Relaxed structures from a DFT study of these cases:
- a layer of atomic H on the Cu(111) surface; 9.9 H atoms/nm²
- subsurface interstitial H under the Cu(111) surface
- inward diffusion of H at the Cu(111) surface
- outward diffusion of H at the Cu(111) surface
- the transition state for diffusion of H into the Cu(111) surface

They can include metastable forms, forms that only their symmetry keeps from distorting, and reference structures, such as a clean host or a free molecule. Many lattices were held, and may come from another functional. Learned potentials proposed many of the starting structures, and made any amorphous part.

A slab (54 Cu and 5 H atoms), relaxed in rev-vdW-DF2 with the first 18 atoms held:
59
Lattice="7.6515 0 0 -3.8258 6.6264 0 0 0 23.9" pbc="T T F"
Cu 0 0 5.5
Cu 2.55 0 5.5
Cu 5.101 0 5.5
Cu -1.275 2.209 5.5
Cu 1.275 2.209 5.5
Cu 3.826 2.209 5.5
Cu -2.55 4.418 5.5
Cu 0 4.418 5.5
Cu 2.55 4.418 5.5
Cu 0 1.472 7.583
Cu 2.551 1.472 7.583
Cu 5.101 1.472 7.583
Cu -1.275 3.681 7.583
Cu 1.275 3.681 7.583
Cu 3.826 3.681 7.583
Cu -2.551 5.89 7.583
Cu 0 5.89 7.583
Cu 2.55 5.89 7.583
Cu 1.275 0.734 9.661
Cu 3.823 0.729 9.669
Cu 6.373 0.734 9.666
Cu 0.001 2.942 9.662
Cu 2.547 2.946 9.666
Cu 5.098 2.945 9.662
Cu -1.278 5.158 9.67
Cu 1.274 5.153 9.668
Cu 3.824 5.152 9.669
Cu -1.275 2.208 11.74
Cu 3.818 2.206 11.737
Cu 0.001 4.413 11.738
Cu 5.099 4.413 11.74
Cu 2.544 0.008 11.761
Cu 7.649 0.002 11.753
Cu 1.275 2.206 11.764
Cu 2.549 4.418 11.764
Cu 1.28 6.622 11.757
Cu -0.044 1.46 13.84
Cu 5.097 1.477 13.823
Cu -1.279 3.672 13.83
Cu 1.27 3.716 13.846
Cu 3.831 3.669 13.827
Cu -2.564 5.868 13.815
Cu 0.005 5.879 13.825
Cu 2.593 1.472 13.871
Cu 2.547 5.887 13.888
H 1.284 2.242 14.941
Cu -1.288 5.17 15.85
Cu 1.276 0.662 15.895
Cu 3.821 0.698 15.935
Cu 3.851 5.145 15.926
Cu 6.367 0.72 16.036
Cu 5.097 2.947 15.951
Cu -0.024 2.968 16.041
Cu 1.253 5.164 16.044
Cu 2.563 2.96 16.075
H -1.272 2.237 16.907
H 3.884 3.68 16.906
H 1.232 6.617 16.94
H 1.218 3.691 16.974

A slab (54 Cu and 5 H atoms), relaxed in rev-vdW-DF2 with the first 18 atoms held:
59
Lattice="7.6515 0 0 -3.8258 6.6264 0 0 0 23.9" pbc="T T F"
Cu 0 0 5.5
Cu 2.55 0 5.5
Cu 5.101 0 5.5
Cu -1.275 2.209 5.5
Cu 1.275 2.209 5.5
Cu 3.826 2.209 5.5
Cu -2.55 4.418 5.5
Cu 0 4.418 5.5
Cu 2.55 4.418 5.5
Cu 0 1.472 7.583
Cu 2.551 1.472 7.583
Cu 5.101 1.472 7.583
Cu -1.275 3.681 7.583
Cu 1.275 3.681 7.583
Cu 3.826 3.681 7.583
Cu -2.551 5.89 7.583
Cu 0 5.89 7.583
Cu 2.55 5.89 7.583
Cu 1.278 0.738 9.661
Cu 3.824 0.731 9.665
Cu 6.375 0.737 9.658
Cu 0 2.943 9.664
Cu 2.546 2.947 9.671
Cu 5.105 2.949 9.665
Cu -1.277 5.155 9.675
Cu 1.277 5.155 9.664
Cu 3.826 5.151 9.662
Cu 0 0 11.742
Cu -1.27 2.202 11.75
Cu 3.825 2.21 11.731
Cu 0.011 4.411 11.744
Cu 2.549 0.006 11.754
Cu 1.276 2.207 11.765
Cu 2.553 4.418 11.766
Cu 5.095 4.415 11.754
Cu 1.284 6.625 11.75
Cu 2.567 1.488 13.845
Cu 5.087 1.481 13.829
Cu -1.27 3.672 13.817
Cu 3.821 3.659 13.846
Cu -2.558 5.895 13.825
Cu 0.01 5.89 13.816
Cu -0.002 1.47 13.852
Cu 1.285 3.676 13.868
Cu 2.552 5.894 13.853
Cu -1.28 5.157 15.84
Cu 1.291 0.712 15.905
Cu 3.855 5.154 15.905
Cu 3.812 0.71 15.961
Cu 6.382 0.734 15.979
Cu -0.002 2.955 15.969
Cu 5.117 2.971 15.962
Cu 1.266 5.151 15.969
Cu 2.56 2.941 16.12
H 2.533 1.369 16.9
H -1.247 2.234 16.873
H 1.204 3.724 16.914
H 3.907 3.751 16.9
H 1.268 6.591 16.873

A slab (54 Cu and 5 H atoms), relaxed in rev-vdW-DF2 with the first 18 atoms held:
59
Lattice="7.6515 0 0 -3.8258 6.6264 0 0 0 23.9" pbc="T T F"
Cu 0 0 5.5
Cu 2.55 0 5.5
Cu 5.101 0 5.5
Cu -1.275 2.209 5.5
Cu 1.275 2.209 5.5
Cu 3.826 2.209 5.5
Cu -2.55 4.418 5.5
Cu 0 4.418 5.5
Cu 2.55 4.418 5.5
Cu 0 1.472 7.583
Cu 2.551 1.472 7.583
Cu 5.101 1.472 7.583
Cu -1.275 3.681 7.583
Cu 1.275 3.681 7.583
Cu 3.826 3.681 7.583
Cu -2.551 5.89 7.583
Cu 0 5.89 7.583
Cu 2.55 5.89 7.583
Cu 1.274 0.734 9.658
Cu 3.821 0.735 9.669
Cu 6.377 0.735 9.669
Cu 0 2.942 9.667
Cu 2.548 2.942 9.666
Cu 5.1 2.945 9.673
Cu -1.279 5.154 9.665
Cu 1.273 5.151 9.657
Cu 3.827 5.153 9.665
Cu 0.007 0.005 11.749
Cu 2.538 0.005 11.75
Cu 5.098 0.026 11.732
Cu -0.032 4.403 11.743
Cu 2.575 4.404 11.741
Cu -1.272 2.21 11.763
Cu 1.273 2.201 11.759
Cu 3.815 2.21 11.762
Cu 5.098 4.419 11.76
H 1.272 5.136 12.878
Cu 5.096 1.483 13.846
Cu -2.554 5.888 13.826
Cu -0.016 1.48 13.861
Cu 2.559 1.48 13.862
Cu -1.292 3.665 13.875
Cu 1.27 3.652 13.896
Cu 3.832 3.666 13.874
Cu -0.022 5.92 13.899
Cu 2.565 5.922 13.898
Cu 1.269 0.712 15.878
Cu -1.313 5.17 15.889
Cu 3.85 5.171 15.889
Cu 3.801 0.731 16.024
Cu 6.386 0.732 16.022
Cu 0.001 2.961 16.003
Cu 2.535 2.96 16.003
Cu 5.093 2.973 16.049
Cu 1.269 5.154 16.05
H -1.211 2.234 16.909
H 3.747 2.233 16.911
H 1.269 6.586 16.928
H 1.269 3.686 16.954

A slab (54 Cu and 5 H atoms), relaxed in rev-vdW-DF2 with the first 18 atoms held:
59
Lattice="7.6515 0 0 -3.8258 6.6264 0 0 0 23.9" pbc="T T F"
Cu 0 0 5.5
Cu 2.55 0 5.5
Cu 5.101 0 5.5
Cu -1.275 2.209 5.5
Cu 1.275 2.209 5.5
Cu 3.826 2.209 5.5
Cu -2.55 4.418 5.5
Cu 0 4.418 5.5
Cu 2.55 4.418 5.5
Cu 0 1.472 7.583
Cu 2.551 1.472 7.583
Cu 5.101 1.472 7.583
Cu -1.275 3.681 7.583
Cu 1.275 3.681 7.583
Cu 3.826 3.681 7.583
Cu -2.551 5.89 7.583
Cu 0 5.89 7.583
Cu 2.55 5.89 7.583
Cu 1.275 0.736 9.67
Cu 3.822 0.737 9.665
Cu 6.377 0.737 9.666
Cu -0.001 2.943 9.664
Cu 2.55 2.943 9.663
Cu 5.1 2.944 9.676
Cu -1.279 5.155 9.661
Cu 1.273 5.151 9.67
Cu 3.827 5.155 9.661
Cu 2.548 0 11.743
Cu 5.098 0.002 11.741
Cu 7.651 0 11.744
Cu -1.274 2.211 11.758
Cu 1.274 2.21 11.755
Cu 3.82 2.21 11.757
Cu -0.009 4.414 11.752
Cu 2.554 4.414 11.751
Cu 5.099 4.415 11.751
Cu 5.097 1.479 13.844
Cu 1.272 3.617 13.842
Cu -2.554 5.884 13.818
Cu -0.051 5.932 13.835
Cu 2.595 5.933 13.834
Cu -0.017 1.477 13.861
Cu 2.562 1.477 13.862
Cu -1.291 3.662 13.865
Cu 3.834 3.662 13.864
H 1.273 5.152 14.499
Cu 1.268 0.701 15.865
Cu -1.313 5.167 15.891
Cu 3.849 5.166 15.89
Cu -0.004 2.932 16.024
Cu 2.54 2.929 16.025
Cu 5.093 2.963 16.022
Cu 3.793 0.729 16.064
Cu 6.395 0.73 16.064
Cu 1.269 5.146 16.195
H -1.246 2.259 16.937
H 3.782 2.258 16.938
H 1.269 3.645 16.978
H 1.269 6.599 16.989
